Relaxed crystal structures

Sc11RhW12O48 (P2/m), relaxed in r2SCAN+U:
{"group": "P2/m", "cell": {"a": 9.357, "b": 9.57, "c": 10.366, "beta": 115.51}, "sites": [["Sc", "1a", 0, 0, 0], ["Sc", "2i", 0, 0.3331, 0], ["Sc", "2j", 0.5, 0.3298, 0], ["Sc", "2m", 0.2484, 0, 0.4982], ["Sc", "4o", 0.2494, 0.3331, 0.4988], ["Rh", "1d", 0.5, 0, 0], ["W", "2n", 0.1247, 0.5, 0.7494], ["W", "2n", 0.376, 0.5, 0.2487], ["W", "4o", 0.1293, 0.1665, 0.7525], ["W", "4o", 0.3759, 0.1659, 0.2498], ["O", "2m", 0.0114, 0, 0.341], ["O", "2m", 0.2347, 0, 0.1575], ["O", "2m", 0.2697, 0, 0.8463], ["O", "2m", 0.4843, 0, 0.6551], ["O", "2n", 0.0521, 0.5, 0.8946], ["O", "2n", 0.197, 0.5, 0.6041], ["O", "2n", 0.3028, 0.5, 0.3941], ["O", "2n", 0.4483, 0.5, 0.1039], ["O", "4o", 0.0137, 0.3322, 0.3425], ["O", "4o", 0.0536, 0.1669, 0.8958], ["O", "4o", 0.1982, 0.1667, 0.6048], ["O", "4o", 0.2365, 0.3328, 0.1549], ["O", "4o", 0.2666, 0.3339, 0.8441], ["O", "4o", 0.302, 0.1666, 0.3945], ["O", "4o", 0.4484, 0.1599, 0.1039], ["O", "4o", 0.4838, 0.3328, 0.6582]]}

ZnSc11W12O48 (P1), relaxed in r2SCAN+U:
{"group": "P1", "cell": {"a": 9.541, "b": 10.383, "c": 9.383, "alpha": 115.4, "beta": 89.99, "gamma": 90.02}, "sites": [["Zn", "1a", 0.0003, 0.0013, -0.0026], ["Sc", "1a", 0.0014, 0.5011, 0.2514], ["Sc", "1a", -0.0001, 0.0032, 0.5064], ["Sc", "1a", -0.0001, 0.4921, 0.743], ["Sc", "1a", 0.3303, 0.0017, -0.0028], ["Sc", "1a", 0.332, 0.5004, 0.2515], ["Sc", "1a", 0.3332, 0.0017, 0.5039], ["Sc", "1a", 0.3322, 0.4954, 0.7448], ["Sc", "1a", 0.6699, -0.0012, -0.0013], ["Sc", "1a", 0.6676, 0.5018, 0.2507], ["Sc", "1a", 0.6666, 0.0014, 0.5017], ["Sc", "1a", 0.6673, 0.4962, 0.7472], ["W", "1a", 0.1612, 0.7517, 0.1228], ["W", "1a", 0.1663, 0.2496, 0.8776], ["W", "1a", 0.1654, 0.7515, 0.6284], ["W", "1a", 0.1656, 0.2453, 0.3691], ["W", "1a", 0.4953, 0.75, 0.1242], ["W", "1a", 0.5002, 0.2506, 0.8761], ["W", "1a", 0.5, 0.7487, 0.6244], ["W", "1a", 0.5002, 0.2493, 0.3734], ["W", "1a", 0.8291, 0.7513, 0.1234], ["W", "1a", 0.8336, 0.2492, 0.8778], ["W", "1a", 0.8349, 0.7515, 0.6285], ["W", "1a", 0.8344, 0.246, 0.3688], ["O", "1a", 0.1683, 0.8929, 0.0524], ["O", "1a", 0.1673, 0.3934, 0.799], ["O", "1a", 0.1674, 0.6046, 0.1982], ["O", "1a", 0.1662, 0.1057, 0.9456], ["O", "1a", -0.0008, 0.1591, 0.7351], ["O", "1a", 0.0104, 0.6546, 0.984], ["O", "1a", 0.0002, 0.3456, 0.0154], ["O", "1a", 0.0105, 0.8428, 0.2656], ["O", "1a", 0.1668, 0.8964, 0.5544], ["O", "1a", 0.1669, 0.3947, 0.3026], ["O", "1a", 0.1663, 0.6033, 0.6957], ["O", "1a", 0.1668, 0.1049, 0.4483], ["O", "1a", 0.0004, 0.1541, 0.2309], ["O", "1a", -0.0002, 0.6576, 0.4863], ["O", "1a", -0.0006, 0.3404, 0.5111], ["O", "1a", -0.0002, 0.8446, 0.7665], ["O", "1a", 0.4967, 0.8933, 0.052], ["O", "1a", 0.4992, 0.3965, 0.8033], ["O", "1a", 0.4976, 0.6067, 0.1977], ["O", "1a", 0.5019, 0.1048, 0.9476], ["O", "1a", 0.3344, 0.1573, 0.7351], ["O", "1a", 0.3222, 0.6557, 0.9857], ["O", "1a", 0.3337, 0.3443, 0.0157], ["O", "1a", 0.3223, 0.8417, 0.2641], ["O", "1a", 0.5002, 0.895, 0.5521], ["O", "1a", 0.5015, 0.394, 0.3007], ["O", "1a", 0.4999, 0.6054, 0.6992], ["O", "1a", 0.4992, 0.1017, 0.4434], ["O", "1a", 0.3332, 0.1551, 0.2321], ["O", "1a", 0.3337, 0.6569, 0.4858], ["O", "1a", 0.334, 0.3415, 0.5122], ["O", "1a", 0.3335, 0.8437, 0.7657], ["O", "1a", 0.8377, 0.8918, 0.0528], ["O", "1a", 0.833, 0.397, 0.8033], ["O", "1a", 0.8368, 0.6068, 0.1976], ["O", "1a", 0.8314, 0.1064, 0.947], ["O", "1a", 0.6662, 0.1588, 0.7341], ["O", "1a", 0.6646, 0.6577, 0.9872], ["O", "1a", 0.6661, 0.3466, 0.0157], ["O", "1a", 0.6646, 0.8413, 0.2618], ["O", "1a", 0.8328, 0.8948, 0.5513], ["O", "1a", 0.8323, 0.3943, 0.3011], ["O", "1a", 0.8335, 0.6047, 0.6984], ["O", "1a", 0.8338, 0.1019, 0.4442], ["O", "1a", 0.6667, 0.1532, 0.2322], ["O", "1a", 0.6668, 0.6568, 0.4852], ["O", "1a", 0.6668, 0.3405, 0.513], ["O", "1a", 0.6669, 0.8435, 0.7662]]}

Sc11W12SbO48 (P2/m), relaxed in r2SCAN+U:
{"group": "P2/m", "cell": {"a": 9.404, "b": 9.621, "c": 10.409, "beta": 115.42}, "sites": [["Sc", "1a", 0, 0, 0], ["Sc", "2i", 0, 0.3337, 0], ["Sc", "2j", 0.5, 0.3376, 0], ["Sc", "2m", 0.2507, 0, 0.505], ["Sc", "4o", 0.2519, 0.334, 0.5023], ["W", "2n", 0.1244, 0.5, 0.7504], ["W", "2n", 0.3732, 0.5, 0.2516], ["W", "4o", 0.1191, 0.168, 0.747], ["W", "4o", 0.3727, 0.1673, 0.2523], ["Sb", "1d", 0.5, 0, 0], ["O", "2m", 0.0193, 0, 0.3467], ["O", "2m", 0.2364, 0, 0.1544], ["O", "2m", 0.254, 0, 0.8363], ["O", "2m", 0.4855, 0, 0.6613], ["O", "2n", 0.0536, 0.5, 0.8962], ["O", "2n", 0.1985, 0.5, 0.6064], ["O", "2n", 0.3015, 0.5, 0.3968], ["O", "2n", 0.4465, 0.5, 0.1066], ["O", "4o", 0.0172, 0.335, 0.3442], ["O", "4o", 0.0497, 0.1666, 0.8938], ["O", "4o", 0.1959, 0.1681, 0.605], ["O", "4o", 0.2327, 0.3342, 0.1599], ["O", "4o", 0.2622, 0.3326, 0.8423], ["O", "4o", 0.3028, 0.1652, 0.3977], ["O", "4o", 0.4454, 0.1795, 0.1082], ["O", "4o", 0.4876, 0.3342, 0.654]]}

BiSc11W12O48 (P2/m), relaxed in r2SCAN+U:
{"group": "P2/m", "cell": {"a": 9.42, "b": 9.631, "c": 10.424, "beta": 115.4}, "sites": [["Bi", "1a", 0, 0, 0], ["Sc", "1d", 0.5, 0, 0], ["Sc", "2i", 0, 0.339, 0], ["Sc", "2j", 0.5, 0.3338, 0], ["Sc", "2m", 0.2486, 0, 0.4931], ["Sc", "4o", 0.2475, 0.3344, 0.4969], ["W", "2n", 0.1274, 0.5, 0.7477], ["W", "2n", 0.3756, 0.5, 0.2492], ["W", "4o", 0.1283, 0.1678, 0.747], ["W", "4o", 0.3837, 0.1683, 0.2545], ["O", "2m", 0.0138, 0, 0.3372], ["O", "2m", 0.2517, 0, 0.1674], ["O", "2m", 0.2632, 0, 0.8459], ["O", "2m", 0.4782, 0, 0.6516], ["O", "2n", 0.054, 0.5, 0.8928], ["O", "2n", 0.1989, 0.5, 0.6025], ["O", "2n", 0.3007, 0.5, 0.3926], ["O", "2n", 0.4456, 0.5, 0.1031], ["O", "4o", 0.0113, 0.3346, 0.3474], ["O", "4o", 0.0559, 0.1852, 0.8897], ["O", "4o", 0.197, 0.1648, 0.6011], ["O", "4o", 0.2389, 0.3321, 0.158], ["O", "4o", 0.2684, 0.3346, 0.8386], ["O", "4o", 0.3049, 0.1686, 0.3951], ["O", "4o", 0.4514, 0.1666, 0.1068], ["O", "4o", 0.482, 0.336, 0.6554]]}

Sc11VW12O48 (P2/m), relaxed in r2SCAN+U:
{"group": "P2/m", "cell": {"a": 9.353, "b": 9.575, "c": 10.359, "beta": 115.5}, "sites": [["Sc", "1a", 0, 0, 0], ["Sc", "2i", 0, 0.3332, 0], ["Sc", "2j", 0.5, 0.3302, 0], ["Sc", "2m", 0.2493, 0, 0.497], ["Sc", "4o", 0.2496, 0.3329, 0.4987], ["V", "1d", 0.5, 0, 0], ["W", "2n", 0.125, 0.5, 0.7494], ["W", "2n", 0.3759, 0.5, 0.2488], ["W", "4o", 0.1289, 0.1665, 0.752], ["W", "4o", 0.3762, 0.1661, 0.2489], ["O", "2m", 0.0113, 0, 0.3407], ["O", "2m", 0.2344, 0, 0.1578], ["O", "2m", 0.2733, 0, 0.8487], ["O", "2m", 0.4846, 0, 0.6547], ["O", "2n", 0.0515, 0.5, 0.8943], ["O", "2n", 0.1966, 0.5, 0.6037], ["O", "2n", 0.3026, 0.5, 0.3942], ["O", "2n", 0.4481, 0.5, 0.1038], ["O", "4o", 0.0135, 0.3318, 0.3427], ["O", "4o", 0.0548, 0.1665, 0.8964], ["O", "4o", 0.1991, 0.1659, 0.6054], ["O", "4o", 0.2361, 0.3329, 0.1551], ["O", "4o", 0.2666, 0.3342, 0.8439], ["O", "4o", 0.302, 0.1672, 0.3941], ["O", "4o", 0.4485, 0.1597, 0.1034], ["O", "4o", 0.4839, 0.333, 0.6581]]}

Sc11CrW12O48 (P2/m), relaxed in r2SCAN+U:
{"group": "P2/m", "cell": {"a": 9.348, "b": 9.568, "c": 10.35, "beta": 115.46}, "sites": [["Sc", "1a", 0, 0, 0], ["Sc", "2i", 0, 0.333, 0], ["Sc", "2j", 0.5, 0.3298, 0], ["Sc", "2m", 0.2488, 0, 0.4965], ["Sc", "4o", 0.249, 0.3328, 0.4983], ["Cr", "1d", 0.5, 0, 0], ["W", "2n", 0.1248, 0.5, 0.7492], ["W", "2n", 0.3764, 0.5, 0.2485], ["W", "4o", 0.13, 0.166, 0.7527], ["W", "4o", 0.3767, 0.1658, 0.2485], ["O", "2m", 0.0111, 0, 0.3405], ["O", "2m", 0.2345, 0, 0.1576], ["O", "2m", 0.2727, 0, 0.8482], ["O", "2m", 0.4842, 0, 0.6545], ["O", "2n", 0.0514, 0.5, 0.8942], ["O", "2n", 0.1967, 0.5, 0.6034], ["O", "2n", 0.3031, 0.5, 0.3939], ["O", "2n", 0.4485, 0.5, 0.1034], ["O", "4o", 0.0133, 0.3318, 0.3426], ["O", "4o", 0.0541, 0.1668, 0.8961], ["O", "4o", 0.1987, 0.166, 0.6046], ["O", "4o", 0.237, 0.3326, 0.1542], ["O", "4o", 0.2669, 0.3341, 0.844], ["O", "4o", 0.3024, 0.1672, 0.3935], ["O", "4o", 0.4492, 0.1569, 0.1022], ["O", "4o", 0.4832, 0.3326, 0.659]]}

Sc11W12MoO48 (P2/m), relaxed in r2SCAN+U:
{"group": "P2/m", "cell": {"a": 9.377, "b": 9.59, "c": 10.384, "beta": 115.48}, "sites": [["Sc", "1a", 0, 0, 0], ["Sc", "2i", 0, 0.3333, 0], ["Sc", "2j", 0.5, 0.3332, 0], ["Sc", "2m", 0.2498, 0, 0.5007], ["Sc", "4o", 0.2501, 0.3334, 0.5002], ["W", "2n", 0.125, 0.5, 0.7501], ["W", "2n", 0.375, 0.5, 0.25], ["W", "4o", 0.1249, 0.1668, 0.7501], ["W", "4o", 0.3746, 0.1667, 0.2507], ["Mo", "1d", 0.5, 0, 0], ["O", "2m", 0.0147, 0, 0.3432], ["O", "2m", 0.2352, 0, 0.1567], ["O", "2m", 0.2641, 0, 0.8428], ["O", "2m", 0.4852, 0, 0.657], ["O", "2n", 0.0527, 0.5, 0.8953], ["O", "2n", 0.1977, 0.5, 0.6051], ["O", "2n", 0.3024, 0.5, 0.3951], ["O", "2n", 0.4476, 0.5, 0.1048], ["O", "4o", 0.0149, 0.3334, 0.3431], ["O", "4o", 0.0523, 0.1667, 0.8952], ["O", "4o", 0.1975, 0.167, 0.6049], ["O", "4o", 0.2351, 0.3334, 0.1568], ["O", "4o", 0.265, 0.3332, 0.8434], ["O", "4o", 0.3022, 0.1663, 0.3957], ["O", "4o", 0.4473, 0.1666, 0.1054], ["O", "4o", 0.4852, 0.3334, 0.6567]]}

ZnSc11W12O48 (P1), relaxed in r2SCANh:
{"group": "P1", "cell": {"a": 9.14, "b": 10.444, "c": 9.515, "alpha": 114.53, "beta": 89.99, "gamma": 89.95}, "sites": [["Zn", "1a", 0.0012, 0.0163, 0.0135], ["Sc", "1a", 0.0009, 0.4869, 0.2306], ["Sc", "1a", 0.0011, 0.0162, 0.5175], ["Sc", "1a", 0.0014, 0.4813, 0.7352], ["Sc", "1a", 0.328, -0.0173, -0.0187], ["Sc", "1a", 0.3316, 0.5175, 0.2637], ["Sc", "1a", 0.3325, -0.0151, 0.4852], ["Sc", "1a", 0.3325, 0.5177, 0.7696], ["Sc", "1a", 0.6716, -0.0097, -0.0164], ["Sc", "1a", 0.6689, 0.5022, 0.2469], ["Sc", "1a", 0.6687, 0, 0.5021], ["Sc", "1a", 0.6686, 0.5075, 0.764], ["W", "1a", 0.1445, 0.7538, 0.1241], ["W", "1a", 0.19, 0.2487, 0.8758], ["W", "1a", 0.1444, 0.7503, 0.6267], ["W", "1a", 0.1702, 0.2498, 0.3727], ["W", "1a", 0.5033, 0.7548, 0.1284], ["W", "1a", 0.4829, 0.2493, 0.875], ["W", "1a", 0.5032, 0.7462, 0.6202], ["W", "1a", 0.4602, 0.2506, 0.374], ["W", "1a", 0.8542, 0.7545, 0.1254], ["W", "1a", 0.8326, 0.248, 0.8763], ["W", "1a", 0.855, 0.7489, 0.6251], ["W", "1a", 0.8141, 0.247, 0.3685], ["O", "1a", 0.1588, 0.895, 0.0571], ["O", "1a", 0.1745, 0.3943, 0.804], ["O", "1a", 0.1629, 0.6085, 0.1967], ["O", "1a", 0.1723, 0.109, 0.9451], ["O", "1a", 0.0087, 0.1636, 0.7389], ["O", "1a", -0.0002, 0.643, 0.9661], ["O", "1a", 0.0086, 0.3406, 0.0084], ["O", "1a", -0.0005, 0.8562, 0.2868], ["O", "1a", 0.1627, 0.8929, 0.5539], ["O", "1a", 0.172, 0.3932, 0.3028], ["O", "1a", 0.1604, 0.6055, 0.6942], ["O", "1a", 0.1724, 0.1071, 0.4451], ["O", "1a", -0.0051, 0.1617, 0.2412], ["O", "1a", 0.0004, 0.6439, 0.465], ["O", "1a", -0.0043, 0.3381, 0.5069], ["O", "1a", 0, 0.857, 0.7854], ["O", "1a", 0.5023, 0.8946, 0.0505], ["O", "1a", 0.4962, 0.3961, 0.8056], ["O", "1a", 0.5012, 0.61, 0.2012], ["O", "1a", 0.4958, 0.1027, 0.942], ["O", "1a", 0.3365, 0.1451, 0.7134], ["O", "1a", 0.3275, 0.6642, 0.9911], ["O", "1a", 0.337, 0.3574, 0.0351], ["O", "1a", 0.3276, 0.842, 0.2616], ["O", "1a", 0.5015, 0.8921, 0.5499], ["O", "1a", 0.499, 0.3915, 0.3085], ["O", "1a", 0.5029, 0.6068, 0.6985], ["O", "1a", 0.4993, 0.109, 0.4397], ["O", "1a", 0.3256, 0.1437, 0.2139], ["O", "1a", 0.3279, 0.6594, 0.4891], ["O", "1a", 0.3251, 0.3566, 0.5335], ["O", "1a", 0.3267, 0.8372, 0.7593], ["O", "1a", 0.837, 0.8937, 0.0563], ["O", "1a", 0.8315, 0.3928, 0.801], ["O", "1a", 0.8372, 0.6037, 0.192], ["O", "1a", 0.8347, 0.1088, 0.9487], ["O", "1a", 0.66, 0.1578, 0.7358], ["O", "1a", 0.6731, 0.6598, 0.9888], ["O", "1a", 0.6591, 0.3425, 0.0134], ["O", "1a", 0.6737, 0.8439, 0.2663], ["O", "1a", 0.8384, 0.8969, 0.5585], ["O", "1a", 0.8326, 0.3907, 0.2969], ["O", "1a", 0.8386, 0.6053, 0.6946], ["O", "1a", 0.8323, 0.1079, 0.4486], ["O", "1a", 0.672, 0.153, 0.229], ["O", "1a", 0.6744, 0.657, 0.4847], ["O", "1a", 0.6756, 0.345, 0.5149], ["O", "1a", 0.6745, 0.8401, 0.7608]]}

Sc11W12MoO48 (P2/m), relaxed in r2SCANh:
{"group": "P2/m", "cell": {"a": 9.34, "b": 9.559, "c": 10.351, "beta": 115.54}, "sites": [["Sc", "1a", 0, 0, 0], ["Sc", "2i", 0, 0.3332, 0], ["Sc", "2j", 0.5, 0.3323, 0], ["Sc", "2m", 0.2499, 0, 0.5003], ["Sc", "4o", 0.25, 0.3333, 0.5], ["W", "2n", 0.125, 0.5, 0.75], ["W", "2n", 0.3752, 0.5, 0.2496], ["W", "4o", 0.1254, 0.1668, 0.7503], ["W", "4o", 0.3747, 0.1666, 0.2506], ["Mo", "1d", 0.5, 0, 0], ["O", "2m", 0.0136, 0, 0.3425], ["O", "2m", 0.2355, 0, 0.1573], ["O", "2m", 0.2655, 0, 0.8436], ["O", "2m", 0.4857, 0, 0.6569], ["O", "2n", 0.0525, 0.5, 0.8947], ["O", "2n", 0.1973, 0.5, 0.6051], ["O", "2n", 0.3027, 0.5, 0.3946], ["O", "2n", 0.4476, 0.5, 0.1047], ["O", "4o", 0.0141, 0.3332, 0.3427], ["O", "4o", 0.0528, 0.1667, 0.8951], ["O", "4o", 0.1975, 0.1668, 0.6053], ["O", "4o", 0.236, 0.3333, 0.1565], ["O", "4o", 0.2648, 0.3333, 0.8432], ["O", "4o", 0.3023, 0.1665, 0.3953], ["O", "4o", 0.4474, 0.1641, 0.1052], ["O", "4o", 0.4854, 0.3333, 0.6577]]}
